Relaxed surfaces of Al2BN3 (Cmc21)

Miller indices refer to the conventional cell with roughly a = 8.8 Å, b = 5.1 Å, c = 4.7 Å. A slab's termination, or an adsorbate's site, needn't be the most stable one. Unless it was free, the lattice is the bulk crystal's, which may come from another functional.

A (100) slab (12 Al, 6 B and 18 N atoms), relaxed in r2SCAN with the first 12 atoms held:
36
Lattice="4.6529 0 0 0 5.0847 0 0 0 25.8766" pbc="T T F"
N 1.618 0.65 11.382
B 4.645 0.783 11.382
B 2.319 4.301 11.382
N 3.945 4.435 11.382
N 4.186 1.593 12.693
N 1.859 3.492 12.693
Al 2.302 1.663 12.809
Al 4.629 3.422 12.809
Al 4.629 0.879 14.378
Al 2.302 4.205 14.378
N 1.859 0.95 14.494
N 4.186 4.135 14.494
N 3.814 1.995 7.118
N 1.488 3.09 7.118
B 2.385 1.971 7.336
B 0.058 3.114 7.336
N 1.849 0.917 8.273
Al 4.633 0.865 8.326
Al 2.306 4.219 8.326
N 4.176 4.168 8.273
Al 2.307 1.661 9.97
Al 4.633 3.424 9.97
N 4.193 1.584 10.059
N 1.867 3.5 10.059
B 2.32 1.766 15.794
N 3.944 1.89 15.798
N 1.618 3.194 15.798
B 4.647 3.318 15.794
N 1.847 0.944 17.116
N 4.174 4.141 17.116
Al 4.621 0.871 17.25
Al 2.295 4.213 17.25
Al 2.384 1.787 18.697
Al 0.058 3.297 18.697
N 4.162 1.583 18.899
N 1.835 3.502 18.899

A (110) slab (12 Al, 6 B and 18 N atoms), relaxed in r2SCAN:
36
Lattice="4.6529 0 0 0 5.1011 0 0 0 26.0183" pbc="T T F"
N 3.84 3.479 7.084
Al 0.043 1.917 7.215
N 1.835 1.944 7.16
B 2.475 3.23 7.432
N 1.834 4.172 8.449
Al 4.619 4.262 8.547
Al 2.302 0.876 8.588
N 4.179 0.953 8.743
B 4.648 1.694 10.123
N 4.181 3.232 10.092
Al 2.293 3.353 10.106
N 1.618 1.605 10.224
N 3.941 0.971 11.353
B 2.312 0.905 11.471
Al 4.623 4.333 11.545
N 1.853 4.468 11.548
N 1.855 1.645 12.828
Al 4.624 1.708 12.944
Al 2.297 3.458 13.074
N 4.181 3.522 13.191
N 4.18 0.699 14.471
Al 2.297 0.834 14.473
B 4.638 4.262 14.547
N 1.615 4.196 14.665
N 3.944 3.562 15.794
Al 4.62 1.814 15.913
N 1.855 1.935 15.926
B 2.322 3.472 15.896
N 1.852 4.214 17.275
Al 4.629 4.291 17.43
Al 2.292 0.904 17.471
N 4.16 0.995 17.57
B 0.148 1.936 18.587
Al 2.369 3.249 18.803
N 1.514 1.688 18.934
N 4.161 3.223 18.858

A (310) slab (20 Al, 10 B and 30 N atoms), relaxed in r2SCAN:
60
Lattice="4.6529 0 0 0 8.8164 0 0 0 25.3577" pbc="T T F"
N 1.842 5.9 6.96
Al 0.078 5.862 7.21
Al 0.05 0.149 7.325
N 1.841 0.227 7.294
N 1.506 2.784 7.457
B 0.109 2.896 7.615
N 3.908 1.696 7.932
N 4.15 4.248 7.887
Al 2.283 4.378 7.881
Al 2.284 7.386 7.948
B 2.247 1.543 7.97
N 4.163 7.372 8.108
N 1.86 1.481 9.592
Al 4.639 1.489 9.721
Al 4.641 4.489 9.743
N 1.867 4.607 9.778
N 1.619 7.196 9.773
B 0.024 7.312 9.753
N 3.952 6.084 10.427
B 2.309 5.958 10.482
N 4.189 8.647 10.462
Al 2.304 8.763 10.529
Al 2.298 2.973 10.612
N 4.184 2.975 10.751
N 1.86 5.925 12.049
Al 4.629 5.92 12.188
Al 4.632 0.069 12.291
B 4.648 2.923 12.296
N 1.862 0.188 12.353
N 1.62 2.805 12.367
N 3.946 1.67 12.991
N 4.188 4.286 13.005
B 2.322 1.551 13.062
Al 2.306 4.406 13.067
Al 2.302 7.371 13.17
N 4.187 7.366 13.308
N 1.858 1.5 14.607
Al 4.624 1.502 14.746
Al 4.63 4.528 14.829
N 1.863 4.644 14.895
N 1.625 7.207 14.931
B 4.635 7.333 14.875
Al 2.312 2.986 15.637
B 2.351 5.979 15.604
N 3.945 6.095 15.585
N 4.194 8.684 15.579
Al 2.314 8.802 15.614
N 4.187 2.994 15.766
N 1.836 5.919 17.25
N 1.582 2.779 17.426
B 4.573 2.932 17.387
Al 4.61 5.905 17.41
Al 4.609 0.096 17.477
N 1.824 0.226 17.47
B 2.436 1.579 17.742
N 3.832 1.69 17.901
Al 2.377 4.326 18.033
N 4.167 4.247 18.064
Al 2.405 7.429 18.147
N 4.169 7.391 18.397

A (010) slab (20 Al, 10 B and 30 N atoms), relaxed in r2SCAN:
60
Lattice="4.6529 0 0 0 8.8448 0 0 0 25.3327" pbc="T T F"
N 3.854 0 7.102
N 4.176 3.115 7.292
N 4.176 5.729 7.292
Al 2.391 2.97 7.356
Al 2.391 5.875 7.356
B 2.516 0 7.5
N 1.834 1.29 7.902
Al 4.621 1.443 7.894
Al 4.621 7.402 7.894
N 1.834 7.555 7.902
B 4.601 4.422 7.997
N 1.596 4.422 8.17
N 3.925 4.422 9.536
B 2.339 4.422 9.675
N 4.183 1.312 9.798
Al 2.306 1.43 9.772
Al 2.306 7.415 9.772
N 4.183 7.532 9.798
N 1.848 3.116 10.444
N 1.848 5.729 10.444
Al 4.616 2.991 10.506
Al 4.616 5.854 10.506
B 4.628 0 10.593
N 1.609 0 10.747
N 3.933 0 12.045
B 2.311 0 12.186
Al 2.294 2.998 12.283
N 4.177 3.111 12.347
N 4.177 5.734 12.347
Al 2.294 5.847 12.283
N 1.851 1.312 12.986
Al 4.621 1.425 13.05
Al 4.621 7.42 13.05
N 1.851 7.533 12.986
B 4.637 4.422 13.146
N 1.607 4.422 13.288
N 3.936 4.422 14.586
B 2.301 4.422 14.74
Al 2.29 1.431 14.826
Al 2.29 7.414 14.826
N 4.174 1.306 14.889
N 4.174 7.539 14.889
N 1.857 3.11 15.535
N 1.857 5.735 15.535
Al 4.632 2.993 15.56
Al 4.632 5.852 15.56
B 0.012 0 15.658
N 1.599 0 15.796
N 3.923 0 17.162
B 2.274 0 17.335
Al 2.294 2.979 17.439
N 4.16 3.132 17.431
N 4.16 5.712 17.431
Al 2.294 5.866 17.439
B 0.19 4.422 17.832
N 1.849 1.307 18.041
Al 0.065 1.452 17.977
Al 0.065 7.393 17.977
N 1.849 7.538 18.041
N 1.527 4.422 18.231

A (100) slab (24 Al, 12 B and 36 N atoms), relaxed in r2SCAN:
72
Lattice="4.6529 0 0 0 10.1694 0 0 0 27.1872" pbc="T T F"
N 3.815 7.081 7.156
N 1.489 8.176 7.159
B 2.383 7.049 7.352
B 0.056 8.207 7.355
N 1.84 5.929 8.224
N 4.166 9.325 8.23
N 1.856 1.04 8.293
N 4.183 4.044 8.287
Al 4.611 5.839 8.289
Al 2.284 9.416 8.295
Al 0.071 0.898 8.476
Al 2.397 4.185 8.469
Al 2.3 6.75 9.945
Al 2.304 1.659 9.966
Al 4.631 3.426 9.96
N 4.196 6.658 10.029
Al 4.626 8.504 9.951
N 1.869 8.595 10.036
N 4.179 1.602 10.099
N 1.852 3.484 10.092
N 1.619 0.649 11.402
B 0 0.776 11.402
B 2.326 4.307 11.394
N 3.945 4.437 11.395
N 1.623 5.737 11.372
B 4.643 5.87 11.363
B 2.317 9.386 11.371
N 3.949 9.517 11.38
N 4.187 1.589 12.705
N 1.861 3.493 12.695
N 4.187 6.682 12.677
N 1.861 8.575 12.687
Al 2.304 1.662 12.824
Al 4.631 3.419 12.811
Al 2.306 6.75 12.798
Al 4.631 8.507 12.811
Al 4.632 0.877 14.389
Al 2.305 4.208 14.376
Al 4.63 5.965 14.364
Al 2.305 9.289 14.377
N 1.861 0.945 14.51
N 4.187 4.134 14.492
N 1.861 6.038 14.483
N 4.188 9.221 14.5
B 2.317 1.757 15.824
N 3.949 1.89 15.815
N 1.619 3.19 15.792
B 0 3.32 15.793
B 2.326 6.851 15.785
N 3.946 6.978 15.785
N 1.623 8.28 15.808
B 4.643 8.411 15.816
N 4.179 4.144 17.095
N 1.852 6.025 17.088
Al 4.627 0.877 17.242
N 1.869 0.969 17.158
Al 2.304 4.201 17.228
Al 4.631 5.968 17.221
N 4.196 9.201 17.151
Al 2.3 9.293 17.236
Al 0.071 3.442 18.718
Al 2.397 6.729 18.711
Al 2.284 1.788 18.899
N 1.857 3.583 18.9
N 4.183 6.587 18.894
Al 4.611 8.381 18.892
N 4.167 1.698 18.963
N 1.84 8.472 18.957
B 0.057 0.578 19.835
B 2.383 9.589 19.832
N 1.489 0.546 20.031
N 3.815 9.62 20.028
